Relaxed structures from a DFT study of a Ge dangling bond (backed by three Ge) near the interface of nitrided GeO2 on Ge(001)

They can include metastable forms and reference structures, such as a clean host or a free molecule. Learned potentials proposed many of the starting structures, and made any amorphous part.

A periodic cell (Ge125H3N8O56, charge -1), relaxed in r2SCAN:
192
Lattice="11.3532 0 0 0 11.3532 0 0.4159 -0.037 28.0251" pbc="T T T"
O 5.507 0.052 0.16
O 5.656 5.47 0.183
O 0.131 6.206 0.205
Ge 6.943 6.56 0.795
Ge 4.51 10.053 0.775
Ge 1.186 0.949 0.858
Ge 10.648 10.601 0.948
Ge 4.461 4.405 0.988
Ge 1.503 7.077 1.02
Ge 9.554 3.578 1.053
Ge 7.705 1.933 1.199
Ge 5.882 8.462 2.07
Ge 0.162 2.74 2.217
Ge 8.619 5.534 2.248
Ge 0.164 8.691 2.241
Ge 2.947 11.275 2.244
Ge 8.797 0.071 2.318
Ge 5.803 2.855 2.365
Ge 2.943 5.673 2.385
Ge 10.066 7.107 3.546
Ge 7.315 9.877 3.553
Ge 4.376 1.361 3.658
Ge 1.538 4.176 3.679
Ge 4.435 7.154 3.659
Ge 10.147 1.434 3.819
Ge 7.208 4.27 3.811
Ge 1.605 9.916 3.782
Ge 0.122 5.668 5.025
Ge 5.861 11.288 5.014
Ge 2.971 2.782 5.106
Ge 5.81 5.734 5.144
Ge 3.032 8.5 5.145
Ge 8.677 8.483 5.051
Ge 0.192 -0.007 5.185
Ge 8.671 2.844 5.169
Ge 7.249 1.363 6.498
Ge 4.389 4.245 6.503
Ge 10.087 4.288 6.534
Ge 1.577 7.038 6.489
Ge 7.257 7.129 6.539
Ge 4.456 9.931 6.524
Ge 10.095 9.896 6.518
Ge 1.585 1.409 6.591
Ge 5.825 2.809 7.896
Ge 8.675 5.701 7.938
Ge 0.172 8.47 7.912
Ge 3.027 11.331 7.948
Ge 8.677 11.326 7.937
Ge 0.148 2.853 7.96
Ge 2.98 5.643 7.95
Ge 5.842 8.522 7.974
Ge 7.241 4.256 9.304
Ge 1.607 9.878 9.339
Ge 4.423 1.406 9.351
Ge 10.078 1.419 9.381
Ge 1.571 4.239 9.39
Ge 4.408 7.077 9.379
Ge 10.108 7.092 9.361
Ge 7.272 9.932 9.379
Ge 0.181 11.296 10.736
Ge 5.85 0.01 10.764
Ge 3.001 2.8 10.775
Ge 8.633 2.886 10.767
Ge 5.844 5.642 10.771
Ge 0.161 5.681 10.782
Ge 3.001 8.491 10.831
Ge 8.691 8.504 10.775
Ge 1.601 1.336 12.171
Ge 7.192 1.48 12.18
Ge 4.428 4.206 12.187
Ge 10.056 4.319 12.194
Ge 7.284 7.07 12.186
Ge 4.479 9.932 12.21
Ge 10.116 9.907 12.188
Ge 1.563 7.056 12.254
Ge 8.693 0.091 13.471
Ge 11.433 2.755 13.452
Ge 3.079 -0.016 13.649
Ge 3.024 5.587 13.603
Ge 5.903 8.487 13.618
Ge 5.787 2.834 13.718
Ge 8.655 5.729 13.712
Ge 11.462 8.455 13.681
Ge 1.503 4.087 14.854
Ge 7.341 10.05 14.906
Ge 9.955 1.539 14.972
Ge 4.473 7.026 14.996
Ge 1.624 9.893 14.978
Ge 7.352 4.152 15.085
Ge 4.405 1.376 15.242
Ge 9.98 7.194 15.291
Ge 11.537 0.112 16.125
Ge 0.322 5.673 16.258
Ge 2.75 8.126 16.314
Ge 6.052 5.757 16.391
Ge 6.027 -0.018 16.524
Ge 2.535 2.547 16.494
Ge 9.048 9.274 16.495
Ge 9.035 3.195 16.612
O 1.679 6.758 16.563
O 7.242 7.013 16.905
N 1.239 1.319 17.17
N 10.463 10.311 17.171
O 4.97 10.273 17.512
Ge 7.358 1.723 17.696
O 11.551 4.771 17.815
N 2.981 3.622 17.991
O 5.404 5.256 17.972
O 3.18 8.266 18.017
O 5.735 2.446 18.086
N 8.067 9.403 18.098
Ge 7.316 7.789 18.491
Ge 4.723 3.766 18.585
Ge 4.546 9.063 18.7
Ge 1.536 0.659 18.827
Ge 11.097 9.629 18.77
O 1.373 10.26 18.831
Ge 1.591 4.464 18.851
O 11.211 7.884 18.852
O 5.725 7.874 19.166
O 3.18 0.988 19.307
N 8.205 1.147 19.311
O 8.359 6.892 19.533
Ge 8.423 10.647 19.465
O 1.914 6.015 19.596
O 8.512 4.046 19.816
O 10.021 10.185 20.049
O 0.373 1.001 20.086
Ge 0.493 6.88 20.145
O 1.063 3.61 20.281
O 4.805 3.791 20.344
O 4.112 9.708 20.257
Ge 3.891 0.02 20.586
Ge 8.452 2.455 20.62
Ge 8.863 5.603 20.559
O 7.211 10.118 20.601
O 10.58 5.844 20.804
O 5.388 0.858 20.859
Ge 11.634 2.354 21.17
Ge 5.388 2.524 21.408
O 1.121 7.878 21.428
O 9.933 2.454 21.592
O 7.099 2.679 21.771
O 2.871 0.09 21.992
O 8.014 5.696 22.103
Ge 7.295 10.008 22.333
O 8.216 8.521 22.564
O 1.206 2.238 22.675
O 4.2 2.579 22.73
H 5.917 10.05 22.943
Ge 2.789 1.537 22.973
Ge 7.445 7.048 23.049
O 5.71 7.343 22.956
O 8.338 11.292 22.976
Ge 1.499 7.446 23.065
O 1.629 5.67 23.262
O 3.051 8.126 23.518
O 11.533 8.267 23.898
Ge 4.479 7.351 24.189
O 2.977 0.901 24.589
O 4.185 5.662 24.576
Ge 8.591 0.032 24.705
Ge 2.517 5.153 24.718
O 7.719 6.858 24.747
O 9.402 1.537 25.101
O 2.603 3.483 25.235
H 7.155 4.075 25.245
Ge 11.073 9.364 25.174
O 9.396 9.888 25.187
O 0.468 10.958 25.172
O 6.959 -0.026 25.414
N 8.105 4.189 25.578
O 10.343 5.871 25.672
O 4.91 8.207 25.664
Ge 2.043 0.028 25.784
O 1.794 6.273 25.841
Ge 8.598 5.888 25.879
O 2.623 9.779 26.14
O 5.04 1.943 26.163
Ge 8.896 2.74 26.301
Ge 3.423 2.567 26.547
Ge 11.611 6.645 26.564
O 11.339 8.386 26.615
Ge 6.355 0.933 26.76
Ge 3.886 8.86 26.946
N 2.244 1.249 27.131
O 10.217 3.385 27.281
N 7.763 1.849 27.409
O 8.337 6.792 27.367
H 10.476 10.316 27.596
O 3.691 3.73 27.834
O 3.111 7.551 27.834

A periodic cell (Ge125H3N8O56, net moment 1 μB), relaxed in r2SCAN:
192
Lattice="11.3532 0 0 0 11.3532 0 0.4159 -0.037 28.0251" pbc="T T T"
O 5.51 0.05 0.159
O 5.654 5.466 0.177
O 0.129 6.202 0.2
Ge 6.943 6.555 0.785
Ge 4.512 10.049 0.765
Ge 1.187 0.944 0.85
Ge 10.648 10.595 0.94
Ge 9.555 3.572 1.045
Ge 4.459 4.4 0.978
Ge 1.503 7.069 1.01
Ge 7.706 1.928 1.191
Ge 5.881 8.457 2.062
Ge 0.163 2.735 2.21
Ge 8.619 5.529 2.239
Ge 0.165 8.686 2.233
Ge 2.948 11.27 2.236
Ge 8.797 0.065 2.312
Ge 5.803 2.85 2.356
Ge 2.943 5.668 2.378
Ge 10.066 7.102 3.534
Ge 7.315 9.871 3.543
Ge 4.376 1.357 3.648
Ge 4.433 7.15 3.648
Ge 1.538 4.172 3.67
Ge 10.147 1.429 3.809
Ge 7.208 4.264 3.8
Ge 1.605 9.911 3.771
Ge 0.121 5.663 5.017
Ge 8.678 8.479 5.043
Ge 5.861 11.283 5.005
Ge 2.971 2.776 5.098
Ge 5.809 5.73 5.135
Ge 3.032 8.496 5.138
Ge 8.671 2.839 5.161
Ge 0.193 11.341 5.178
Ge 7.249 1.358 6.486
Ge 4.388 4.241 6.492
Ge 10.087 4.283 6.524
Ge 1.575 7.035 6.478
Ge 7.257 7.123 6.528
Ge 4.457 9.926 6.513
Ge 10.095 9.891 6.507
Ge 1.586 1.403 6.581
Ge 5.825 2.804 7.89
Ge 2.979 5.639 7.943
Ge 8.674 5.695 7.934
Ge 0.171 8.466 7.907
Ge 3.029 11.326 7.943
Ge 8.675 11.322 7.931
Ge 0.148 2.848 7.953
Ge 5.843 8.518 7.968
Ge 4.424 1.402 9.342
Ge 7.239 4.25 9.296
Ge 1.607 9.874 9.329
Ge 10.076 1.414 9.369
Ge 1.571 4.235 9.379
Ge 4.408 7.071 9.367
Ge 10.104 7.089 9.351
Ge 7.272 9.929 9.371
Ge 0.182 11.295 10.733
Ge 5.85 0.006 10.767
Ge 3 2.798 10.772
Ge 8.632 2.878 10.768
Ge 5.842 5.637 10.771
Ge 11.512 5.675 10.777
Ge 3.001 8.486 10.826
Ge 8.691 8.501 10.776
Ge 1.601 1.336 12.163
Ge 7.191 1.478 12.181
Ge 4.434 4.194 12.18
Ge 10.051 4.317 12.186
Ge 1.564 7.049 12.241
Ge 7.281 7.066 12.178
Ge 4.476 9.925 12.202
Ge 10.12 9.905 12.18
Ge 8.697 0.08 13.486
Ge 11.434 2.757 13.461
Ge 3.024 5.581 13.605
Ge 5.897 8.48 13.626
Ge 3.078 -0.017 13.651
Ge 5.785 2.827 13.733
Ge 8.649 5.724 13.715
Ge 11.466 8.45 13.686
Ge 1.512 4.084 14.855
Ge 7.329 10.046 14.906
Ge 9.945 1.551 14.974
Ge 4.466 7.016 14.992
Ge 1.627 9.891 14.972
Ge 7.352 4.149 15.085
Ge 4.405 1.364 15.245
Ge 9.976 7.191 15.278
Ge 11.538 0.115 16.141
Ge 0.318 5.667 16.271
Ge 2.75 8.128 16.339
Ge 6.052 5.76 16.407
Ge 2.535 2.545 16.513
Ge 9.045 9.282 16.512
Ge 6.025 11.321 16.547
Ge 9.029 3.196 16.636
O 1.645 6.787 16.556
O 7.216 7.042 16.897
N 1.246 1.311 17.178
N 10.47 10.305 17.172
O 4.968 10.223 17.489
Ge 7.354 1.718 17.719
O 11.554 4.753 17.814
N 2.982 3.624 17.998
O 5.409 5.256 17.983
O 3.187 8.24 18.038
O 5.726 2.448 18.063
N 8.069 9.405 18.11
Ge 7.316 7.789 18.5
Ge 4.725 3.764 18.596
Ge 4.549 9.05 18.721
Ge 1.542 0.654 18.843
Ge 11.097 9.628 18.785
O 1.375 10.256 18.826
Ge 1.589 4.458 18.868
O 11.209 7.885 18.858
O 5.733 7.868 19.191
O 3.195 0.975 19.292
N 8.203 1.146 19.326
O 8.382 6.861 19.486
Ge 8.419 10.647 19.486
O 1.906 6.016 19.592
O 8.519 4.034 19.819
O 0.381 0.996 20.099
O 10.022 10.191 20.058
Ge 0.49 6.881 20.156
O 1.065 3.6 20.291
O 4.816 3.788 20.35
O 4.114 9.713 20.265
Ge 3.9 0.028 20.592
Ge 8.455 2.453 20.639
Ge 8.863 5.597 20.557
O 7.201 10.113 20.607
O 10.58 5.838 20.806
O 5.396 0.867 20.857
Ge 11.638 2.348 21.189
Ge 5.394 2.527 21.425
O 1.125 7.88 21.43
O 9.937 2.444 21.606
O 7.105 2.681 21.788
O 2.867 0.106 21.985
O 7.998 5.697 22.086
Ge 7.29 10.002 22.343
O 8.213 8.515 22.554
O 1.209 2.241 22.691
O 4.205 2.582 22.741
Ge 2.793 1.541 22.985
Ge 7.438 7.045 23.046
O 5.705 7.344 22.951
H 5.912 10.045 22.953
O 8.336 11.287 22.972
Ge 1.498 7.444 23.071
O 1.629 5.668 23.26
O 3.05 8.127 23.521
O 11.527 8.262 23.896
Ge 4.476 7.347 24.188
O 2.986 0.887 24.592
O 4.184 5.658 24.573
Ge 8.593 0.029 24.703
Ge 2.517 5.147 24.715
O 7.717 6.852 24.741
O 9.405 1.534 25.095
O 2.606 3.474 25.226
H 7.152 4.07 25.245
Ge 11.07 9.36 25.171
O 9.395 9.885 25.183
O 0.468 10.953 25.168
O 6.959 -0.028 25.408
N 8.102 4.185 25.575
O 10.342 5.865 25.666
O 4.912 8.204 25.661
Ge 2.042 0.02 25.783
O 1.796 6.266 25.841
Ge 8.597 5.883 25.872
O 2.614 9.771 26.15
O 5.042 1.942 26.164
Ge 8.898 2.736 26.294
Ge 3.423 2.562 26.541
Ge 11.608 6.64 26.558
O 11.337 8.381 26.612
Ge 6.356 0.929 26.754
Ge 3.885 8.853 26.941
N 2.243 1.244 27.128
O 10.218 3.382 27.277
N 7.765 1.844 27.403
O 8.338 6.789 27.361
H 10.47 10.309 27.59
O 3.685 3.725 27.832
O 3.121 7.543 27.838

A periodic cell (Ge125H3N8O56, net moment 1 μB), relaxed in r2SCAN:
192
Lattice="11.3532 0 0 0 11.3532 0 0.4159 -0.037 28.0251" pbc="T T T"
O 5.509 0.051 0.16
O 5.658 5.469 0.181
O 0.129 6.205 0.205
Ge 6.945 6.559 0.791
Ge 4.513 10.051 0.772
Ge 1.189 0.946 0.857
Ge 10.652 10.598 0.947
Ge 9.558 3.574 1.046
Ge 4.463 4.404 0.984
Ge 1.505 7.073 1.014
Ge 7.708 1.931 1.194
Ge 5.885 8.461 2.066
Ge 0.165 2.739 2.212
Ge 8.624 5.532 2.24
Ge 0.17 8.69 2.237
Ge 2.951 11.273 2.242
Ge 8.8 0.071 2.316
Ge 5.807 2.853 2.36
Ge 2.946 5.672 2.381
Ge 10.071 7.104 3.539
Ge 7.318 9.875 3.548
Ge 4.381 1.359 3.653
Ge 1.542 4.174 3.674
Ge 4.438 7.153 3.653
Ge 10.152 1.434 3.814
Ge 7.215 4.268 3.804
Ge 1.61 9.914 3.778
Ge 0.127 5.666 5.018
Ge 8.682 8.481 5.043
Ge 5.865 11.286 5.008
Ge 2.975 2.78 5.099
Ge 5.816 5.733 5.135
Ge 3.037 8.498 5.141
Ge 8.677 2.843 5.164
Ge 0.197 11.345 5.178
Ge 7.254 1.361 6.49
Ge 4.395 4.243 6.493
Ge 10.096 4.288 6.529
Ge 1.581 7.036 6.482
Ge 7.262 7.127 6.531
Ge 4.461 9.928 6.52
Ge 10.1 9.895 6.508
Ge 1.59 1.406 6.584
Ge 5.831 2.808 7.884
Ge 2.988 5.64 7.94
Ge 8.68 5.701 7.93
Ge 0.177 8.47 7.901
Ge 3.031 11.329 7.942
Ge 8.681 11.324 7.927
Ge 0.155 2.85 7.954
Ge 5.848 8.519 7.968
Ge 4.432 1.404 9.339
Ge 7.245 4.255 9.292
Ge 1.61 9.875 9.331
Ge 10.083 1.415 9.371
Ge 1.583 4.237 9.382
Ge 4.412 7.073 9.372
Ge 10.112 7.096 9.35
Ge 7.278 9.932 9.37
Ge 0.184 11.293 10.726
Ge 5.849 0.003 10.754
Ge 3.015 2.794 10.766
Ge 8.636 2.884 10.751
Ge 5.852 5.64 10.761
Ge 0.171 5.685 10.765
Ge 3.004 8.488 10.821
Ge 8.692 8.505 10.768
Ge 1.616 1.325 12.153
Ge 7.194 1.482 12.164
Ge 4.436 4.209 12.182
Ge 10.06 4.324 12.166
Ge 1.567 7.055 12.245
Ge 7.281 7.077 12.177
Ge 4.48 9.928 12.203
Ge 10.128 9.898 12.184
Ge 11.469 2.783 13.408
Ge 8.668 0.067 13.45
Ge 3.03 5.589 13.593
Ge 5.895 8.482 13.617
Ge 3.078 11.323 13.645
Ge 5.778 2.806 13.712
Ge 8.689 5.759 13.684
Ge 11.473 8.451 13.683
Ge 1.517 4.088 14.846
Ge 10.05 1.478 14.884
Ge 7.348 10.028 14.913
Ge 7.309 4.238 15.024
Ge 4.455 7.031 14.996
Ge 1.639 9.872 14.99
Ge 4.382 1.373 15.245
Ge 9.987 7.201 15.296
Ge 11.562 0.08 16.148
Ge 0.319 5.664 16.239
Ge 2.742 8.106 16.344
Ge 8.822 2.95 16.415
Ge 6.017 5.782 16.406
Ge 2.518 2.542 16.5
Ge 9.047 9.269 16.515
Ge 5.978 11.289 16.5
O 1.67 6.737 16.589
O 7.205 7.04 16.899
N 1.227 1.316 17.182
N 10.452 10.318 17.186
O 4.955 10.219 17.499
Ge 7.276 1.632 17.774
O 11.5 4.7 17.756
N 2.95 3.614 17.995
O 5.382 5.253 17.976
O 3.174 8.233 18.047
O 5.711 2.469 18.051
N 8.062 9.399 18.113
Ge 7.306 7.785 18.502
Ge 4.687 3.771 18.597
Ge 4.535 9.04 18.727
Ge 1.541 0.652 18.839
Ge 1.529 4.439 18.834
Ge 11.093 9.629 18.786
O 1.373 10.253 18.816
O 11.193 7.886 18.862
O 5.724 7.862 19.195
O 3.195 0.97 19.285
N 8.186 1.132 19.341
O 8.372 6.844 19.474
Ge 8.417 10.625 19.495
O 1.86 5.994 19.552
O 8.529 4.022 19.813
O 0.391 0.974 20.111
O 10.022 10.188 20.067
Ge 0.475 6.878 20.156
O 0.996 3.597 20.262
O 4.8 3.788 20.347
O 4.113 9.712 20.27
Ge 3.895 0.027 20.591
Ge 8.444 2.451 20.647
Ge 8.851 5.59 20.556
O 7.193 10.106 20.614
O 5.391 0.873 20.847
O 10.563 5.845 20.817
Ge 11.624 2.333 21.187
Ge 5.381 2.53 21.426
O 1.14 7.864 21.423
O 9.922 2.409 21.611
O 7.091 2.69 21.787
O 2.862 0.11 21.982
O 7.977 5.687 22.079
Ge 7.286 9.992 22.351
O 8.209 8.502 22.548
O 1.207 2.253 22.682
O 4.196 2.583 22.742
Ge 2.784 1.542 22.988
Ge 7.43 7.036 23.047
O 5.7 7.341 22.955
H 5.908 10.036 22.961
O 8.33 11.281 22.973
Ge 1.498 7.439 23.072
O 1.629 5.663 23.26
O 3.047 8.126 23.523
O 11.525 8.267 23.884
Ge 4.473 7.347 24.195
O 2.979 0.885 24.59
O 4.182 5.657 24.578
Ge 8.591 0.03 24.705
Ge 2.515 5.145 24.719
O 7.717 6.847 24.74
O 9.402 1.537 25.092
O 2.606 3.472 25.229
Ge 11.07 9.36 25.168
O 9.394 9.884 25.177
O 0.468 10.953 25.169
H 7.142 4.071 25.275
O 6.958 -0.028 25.409
N 8.101 4.185 25.579
O 10.34 5.865 25.67
O 4.911 8.207 25.664
Ge 2.04 0.02 25.789
O 1.79 6.267 25.839
Ge 8.595 5.883 25.879
O 5.041 1.941 26.162
O 2.617 9.773 26.15
Ge 8.898 2.736 26.297
Ge 3.425 2.564 26.549
Ge 11.607 6.64 26.563
O 11.337 8.381 26.608
Ge 6.356 0.93 26.757
Ge 3.886 8.855 26.948
N 2.245 1.245 27.131
O 10.223 3.378 27.276
N 7.767 1.842 27.405
O 8.334 6.796 27.361
H 10.478 10.309 27.596
O 3.69 3.729 27.835
O 3.118 7.54 27.833

A periodic cell (Ge125H3N8O56, charge +1), relaxed in r2SCAN:
192
Lattice="11.3532 0 0 0 11.3532 0 0.4159 -0.037 28.0251" pbc="T T T"
O 5.51 0.05 0.154
O 5.648 5.461 0.166
O 0.123 6.198 0.19
Ge 4.51 10.047 0.746
Ge 1.183 0.939 0.837
Ge 6.938 6.549 0.767
Ge 10.642 10.589 0.926
Ge 9.553 3.568 1.03
Ge 4.452 4.395 0.962
Ge 1.498 7.061 0.994
Ge 7.702 1.924 1.176
Ge 5.874 8.453 2.049
Ge 0.161 2.73 2.199
Ge 8.616 5.525 2.227
Ge 0.159 8.679 2.221
Ge 2.945 11.262 2.223
Ge 8.791 0.06 2.301
Ge 5.797 2.845 2.343
Ge 2.938 5.662 2.368
Ge 10.059 7.099 3.518
Ge 7.309 9.865 3.527
Ge 4.369 1.352 3.632
Ge 4.428 7.146 3.632
Ge 1.532 4.168 3.657
Ge 10.143 1.425 3.794
Ge 7.203 4.26 3.783
Ge 1.6 9.906 3.755
Ge 0.113 5.66 5.007
Ge 8.672 8.475 5.034
Ge 5.855 11.278 4.994
Ge 2.966 2.771 5.089
Ge 5.803 5.725 5.125
Ge 3.026 8.492 5.128
Ge 8.666 2.835 5.15
Ge 0.188 11.335 5.168
Ge 7.243 1.353 6.471
Ge 4.382 4.237 6.478
Ge 10.081 4.278 6.511
Ge 1.569 7.032 6.463
Ge 7.251 7.117 6.514
Ge 4.453 9.92 6.5
Ge 10.088 9.887 6.493
Ge 1.581 1.397 6.568
Ge 0.142 2.842 7.946
Ge 5.819 2.799 7.883
Ge 2.974 5.635 7.935
Ge 8.667 5.689 7.929
Ge 0.165 8.462 7.901
Ge 3.025 11.319 7.937
Ge 8.668 11.318 7.924
Ge 5.839 8.512 7.962
Ge 4.42 1.397 9.331
Ge 7.231 4.244 9.286
Ge 10.097 7.085 9.34
Ge 1.601 9.87 9.319
Ge 10.07 1.409 9.357
Ge 1.566 4.23 9.366
Ge 4.403 7.065 9.353
Ge 7.266 9.925 9.361
Ge 0.176 11.292 10.731
Ge 5.845 0.001 10.77
Ge 2.995 2.794 10.769
Ge 8.626 2.871 10.769
Ge 5.836 5.631 10.771
Ge 11.505 5.669 10.773
Ge 2.995 8.48 10.822
Ge 8.685 8.498 10.775
Ge 1.596 1.333 12.156
Ge 7.184 1.475 12.179
Ge 4.433 4.183 12.174
Ge 10.043 4.314 12.177
Ge 1.561 7.041 12.229
Ge 7.275 7.061 12.17
Ge 4.469 9.916 12.193
Ge 10.115 9.902 12.174
Ge 8.694 0.07 13.499
Ge 11.43 2.755 13.468
Ge 3.017 5.574 13.609
Ge 5.888 8.472 13.631
Ge 5.778 2.82 13.745
Ge 8.641 5.719 13.717
Ge 11.465 8.444 13.688
Ge 3.073 11.332 13.652
Ge 1.514 4.078 14.856
Ge 7.312 10.04 14.905
Ge 9.932 1.559 14.976
Ge 4.456 7.008 14.989
Ge 1.623 9.888 14.967
Ge 7.347 4.145 15.083
Ge 4.401 1.351 15.246
Ge 9.97 7.187 15.268
Ge 11.533 0.117 16.154
Ge 0.311 5.659 16.282
Ge 6.048 5.762 16.418
Ge 2.744 8.129 16.358
Ge 2.531 2.539 16.527
O 1.619 6.804 16.543
Ge 9.037 9.287 16.525
Ge 6.02 11.309 16.567
Ge 9.021 3.198 16.653
O 7.196 7.06 16.89
N 1.245 1.304 17.185
N 10.469 10.299 17.172
O 4.962 10.191 17.478
Ge 7.347 1.713 17.736
O 11.553 4.738 17.814
O 5.716 2.448 18.047
N 2.98 3.626 18
O 5.411 5.254 17.989
O 3.186 8.221 18.052
N 8.064 9.407 18.118
Ge 7.312 7.787 18.506
Ge 4.722 3.761 18.602
Ge 4.546 9.04 18.736
Ge 11.091 9.625 18.796
O 1.369 10.252 18.821
Ge 1.538 0.649 18.857
Ge 1.585 4.452 18.88
O 11.203 7.882 18.856
O 5.732 7.859 19.203
O 3.197 0.966 19.283
N 8.199 1.143 19.336
O 8.391 6.84 19.454
Ge 8.411 10.646 19.501
O 1.898 6.015 19.586
O 8.516 4.024 19.816
O 0.375 0.992 20.106
O 10.016 10.19 20.065
Ge 0.482 6.879 20.158
O 1.072 3.585 20.296
O 4.11 9.716 20.271
O 4.82 3.786 20.352
Ge 3.901 0.032 20.596
Ge 8.859 5.589 20.55
O 7.185 10.107 20.608
Ge 8.452 2.451 20.652
O 10.576 5.827 20.797
O 5.396 0.873 20.854
Ge 11.634 2.343 21.202
Ge 5.394 2.529 21.437
O 1.118 7.88 21.427
O 9.934 2.442 21.614
O 7.103 2.681 21.8
O 2.857 0.117 21.978
O 7.986 5.695 22.071
Ge 7.278 9.995 22.346
O 8.206 8.508 22.541
O 1.204 2.242 22.703
O 4.201 2.585 22.746
O 5.698 7.341 22.939
Ge 2.789 1.544 22.992
Ge 7.429 7.04 23.037
H 5.902 10.04 22.959
O 8.329 11.281 22.964
Ge 1.492 7.441 23.068
O 1.621 5.665 23.253
O 3.043 8.126 23.515
O 11.518 8.253 23.891
Ge 4.47 7.341 24.176
O 2.99 0.878 24.592
O 4.179 5.652 24.563
Ge 8.589 0.026 24.695
Ge 2.511 5.143 24.707
O 7.71 6.847 24.731
O 9.404 1.529 25.085
O 2.601 3.468 25.215
H 7.15 4.064 25.229
Ge 11.063 9.355 25.164
O 9.387 9.88 25.177
O 0.462 10.948 25.158
O 6.954 -0.03 25.398
N 8.098 4.18 25.565
O 4.908 8.198 25.65
O 10.339 5.858 25.655
Ge 2.035 0.012 25.776
O 1.795 6.262 25.838
Ge 8.595 5.878 25.858
O 5.039 1.944 26.162
O 2.602 9.763 26.153
Ge 8.896 2.733 26.279
Ge 3.417 2.558 26.53
Ge 11.603 6.636 26.545
O 11.33 8.376 26.606
Ge 6.353 0.927 26.743
Ge 3.881 8.845 26.927
N 2.237 1.238 27.119
O 10.216 3.378 27.266
O 8.336 6.782 27.349
N 7.764 1.841 27.392
H 10.457 10.303 27.58
O 3.673 3.719 27.827
O 3.128 7.539 27.84
